Relaxed structures from a DFT study of the reaction AlH3(N(CH3)3)* → AlH2(N(CH3)3)* + H* on Al-terminated θ-CuAl2(001) precovered with 21.9 Cu per nm²

They can include metastable forms and reference structures, such as a clean host or a free molecule. Learned potentials proposed many of the starting structures, and made any amorphous part.

A slab (Al64Cu56), relaxed in rev-vdW-DF2 with the first 48 atoms held:
120
Lattice="12.0884 0 0 0 12.0884 0 0 0 27.5" pbc="T T F"
Al 3.979 0.957 6
Al 10.023 0.957 6
Al 0.957 2.065 6
Al 7.001 2.065 6
Al 5.088 3.979 6
Al 11.132 3.979 6
Al 2.065 5.088 6
Al 8.11 5.088 6
Al 3.979 7.001 6
Al 10.023 7.001 6
Al 0.957 8.11 6
Al 7.001 8.11 6
Al 5.088 10.023 6
Al 11.132 10.023 6
Al 2.065 11.132 6
Al 8.11 11.132 6
Cu 0 0 7.218
Cu 6.044 0 7.218
Cu 3.022 3.022 7.218
Cu 9.066 3.022 7.218
Cu 0 6.044 7.218
Cu 6.044 6.044 7.218
Cu 3.022 9.066 7.218
Cu 9.066 9.066 7.218
Al 2.065 0.957 8.435
Al 8.11 0.957 8.435
Al 5.088 2.065 8.435
Al 11.132 2.065 8.435
Al 0.957 3.979 8.435
Al 7.001 3.979 8.435
Al 3.979 5.088 8.435
Al 10.023 5.088 8.435
Al 2.065 7.001 8.435
Al 8.11 7.001 8.435
Al 5.088 8.11 8.435
Al 11.132 8.11 8.435
Al 0.957 10.023 8.435
Al 7.001 10.023 8.435
Al 3.979 11.132 8.435
Al 10.023 11.132 8.435
Cu 0 0 9.653
Cu 6.044 0 9.653
Cu 3.022 3.022 9.653
Cu 9.066 3.022 9.653
Cu 0 6.044 9.653
Cu 6.044 6.044 9.653
Cu 3.022 9.066 9.653
Cu 9.066 9.066 9.653
Al 2.057 5.063 10.665
Al 8.112 5.074 10.652
Al 5.074 10.089 10.697
Al 11.122 10.09 10.688
Al 5.153 3.949 10.784
Al 11.197 3.949 10.767
Al 0.988 8.129 10.827
Al 7.022 8.133 10.804
Al 2.133 11.166 10.816
Al 8.18 11.177 10.812
Al 4.022 0.968 10.892
Al 10.067 0.972 10.898
Al 1.009 2.056 10.885
Al 7.056 2.056 10.892
Al 4.012 6.995 10.935
Al 10.055 7.004 10.923
Cu 6.123 0 12.094
Cu 3.071 3.049 12.111
Cu 9.114 3.058 12.111
Cu 3.084 9.065 12.139
Cu 9.135 9.086 12.121
Cu 0.075 12.081 12.096
Cu 0.078 6.113 12.159
Cu 6.146 6.073 12.157
Cu 5.464 8.82 12.702
Cu 11.501 8.86 12.711
Cu 8.51 5.619 12.937
Cu 2.424 5.735 12.92
Al 2.185 0.999 13.326
Al 11.168 1.867 13.346
Al 7.384 10.342 13.331
Al 8.252 0.984 13.353
Al 5.108 1.866 13.363
Al 10.675 4.548 13.38
Al 4.569 4.584 13.388
Al 1.346 10.368 13.352
Al 4.184 11.089 13.413
Al 1.118 3.717 13.525
Al 7.111 3.699 13.502
Al 10.227 11.098 13.455
Al 7.394 7.704 13.695
Al 10.21 7.101 13.843
Al 1.251 7.763 13.842
Al 4.15 7.131 13.874
Cu 3.242 3.025 14.694
Cu 9.263 3.055 14.675
Cu 6.209 12.03 14.668
Cu 0.182 12.062 14.713
Cu 0.239 5.793 14.833
Cu 6.245 5.85 14.828
Cu 9.235 9.124 14.752
Cu 3.185 9.164 14.762
Cu 2.514 11.536 15.318
Cu 5.569 3.337 15.426
Cu 11.615 3.285 15.417
Cu 8.467 11.431 15.361
Cu 10.224 0.997 15.53
Cu 4.304 1.051 15.645
Cu 6.896 9.37 15.577
Cu 1.479 1.789 15.69
Cu 7.48 1.782 15.651
Cu 4.013 5.327 15.743
Cu 10.067 5.325 15.706
Cu 0.938 9.574 15.685
Cu 8.297 7.003 15.824
Cu 11.256 7.906 15.839
Cu 2.274 7.023 15.89
Cu 4.77 10.531 15.928
Cu 10.793 10.529 15.917
Cu 1.759 4.393 16.032
Cu 7.785 4.424 15.994
Cu 5 7.848 15.987
